Relaxed crystal structures

Cs2Co2O5 (Cmcm), relaxed in r2SCAN:
{"group": "Cmcm", "cell": {"a": 16.304, "b": 8.253, "c": 5.911}, "sites": [["Cs", "8g", 0.1723, 0.1625, 0.25], ["Co", "8g", 0.1076, 0.6015, 0.25], ["O", "4c", 0, 0.5922, 0.25], ["O", "8e", 0.3543, 0, 0], ["O", "8g", 0.1464, 0.7946, 0.25]]}

K2Co2O5 (Cmcm), relaxed in r2SCAN:
{"group": "Cmcm", "cell": {"a": 16.243, "b": 7.26, "c": 5.762}, "sites": [["K", "8g", 0.174, 0.1834, 0.25], ["Co", "8g", 0.1022, 0.6396, 0.25], ["O", "4c", 0, 0.7231, 0.25], ["O", "8e", 0.3798, 0, 0], ["O", "8g", 0.1712, 0.8184, 0.25]]}

Ti2TcO6 (Pbcn), relaxed in r2SCAN:
{"group": "Pbcn", "cell": {"a": 13.618, "b": 5.554, "c": 4.983}, "sites": [["Tc", "4c", 0, 0.1496, 0.25], ["Ti", "8d", 0.1684, 0.3428, 0.7619], ["O", "8d", 0.0794, 0.122, 0.5878], ["O", "8d", 0.0912, 0.3837, 0.0792], ["O", "8d", 0.2427, 0.3787, 0.4207]]}

Ti2ReO6 (Pbcn), relaxed in r2SCAN:
{"group": "Pbcn", "cell": {"a": 13.8, "b": 5.579, "c": 4.891}, "sites": [["Re", "4c", 0, 0.1243, 0.25], ["Ti", "8d", 0.1698, 0.3473, 0.7797], ["O", "8d", 0.0832, 0.1362, 0.5886], ["O", "8d", 0.0897, 0.369, 0.0886], ["O", "8d", 0.2429, 0.3807, 0.4283]]}

Ge2MoO6 (Pbcn), relaxed in r2SCAN:
{"group": "Pbcn", "cell": {"a": 13.477, "b": 5.425, "c": 4.801}, "sites": [["Mo", "4c", 0, 0.1212, 0.25], ["Ge", "8d", 0.1719, 0.3587, 0.7689], ["O", "8d", 0.087, 0.1349, 0.6074], ["O", "8d", 0.095, 0.3806, 0.0887], ["O", "8d", 0.2458, 0.3838, 0.4383]]}

Ge2TcO6 (Pbcn), relaxed in r2SCAN:
{"group": "Pbcn", "cell": {"a": 13.276, "b": 5.427, "c": 4.859}, "sites": [["Tc", "4c", 0, 0.1485, 0.25], ["Ge", "8d", 0.1708, 0.3527, 0.7499], ["O", "8d", 0.0838, 0.1238, 0.5917], ["O", "8d", 0.0944, 0.3922, 0.0699], ["O", "8d", 0.2452, 0.3822, 0.4187]]}

Ge2TcO6 (Pbcn), relaxed in HSE06:
{"group": "Pbcn", "cell": {"a": 13.237, "b": 5.407, "c": 4.86}, "sites": [["Tc", "4c", 0, 0.152, 0.25], ["Ge", "8d", 0.1706, 0.3517, 0.748], ["O", "8d", 0.0825, 0.1219, 0.591], ["O", "8d", 0.0945, 0.3931, 0.0686], ["O", "8d", 0.2447, 0.3813, 0.4166]]}

Ge2RuO6 (Pbcn), relaxed in r2SCAN:
{"group": "Pbcn", "cell": {"a": 13.183, "b": 5.405, "c": 4.857}, "sites": [["Ru", "4c", 0, 0.1407, 0.25], ["Ge", "8d", 0.17, 0.354, 0.757], ["O", "8d", 0.0842, 0.1234, 0.595], ["O", "8d", 0.0932, 0.3894, 0.0769], ["O", "8d", 0.2449, 0.3821, 0.4258]]}

Pb2Fe2O5 (Pbcn), relaxed in r2SCAN:
{"group": "Pbcn", "cell": {"a": 22.038, "b": 5.792, "c": 5.334}, "sites": [["Pb", "8d", 0.1744, 0.2898, 0.6894], ["Fe", "8d", 0.0756, 0.1756, 0.1857], ["O", "4c", 0, 0.2573, 0.25], ["O", "8d", 0.1395, 0.3685, 0.3086], ["O", "8d", 0.0954, 0.8945, 0.3504]]}

Ta2VO6 (Pbcn), relaxed in r2SCAN:
{"group": "Pbcn", "cell": {"a": 14.208, "b": 5.749, "c": 5.066}, "sites": [["V", "4c", 0, 0.1474, 0.25], ["Ta", "8d", 0.1611, 0.3265, 0.7509], ["O", "8d", 0.0804, 0.1206, 0.5952], ["O", "8d", 0.0969, 0.3935, 0.0788], ["O", "8d", 0.2444, 0.3758, 0.4236]]}

Ba2Fe2O5 (Cmcm), relaxed in r2SCAN:
{"group": "Cmcm", "cell": {"a": 15.927, "b": 7.08, "c": 5.929}, "sites": [["Ba", "8g", 0.1657, 0.1923, 0.25], ["Fe", "8g", 0.0972, 0.6547, 0.25], ["O", "4c", 0, 0.7924, 0.25], ["O", "8e", 0.3862, 0, 0], ["O", "8g", 0.1859, 0.8278, 0.25]]}
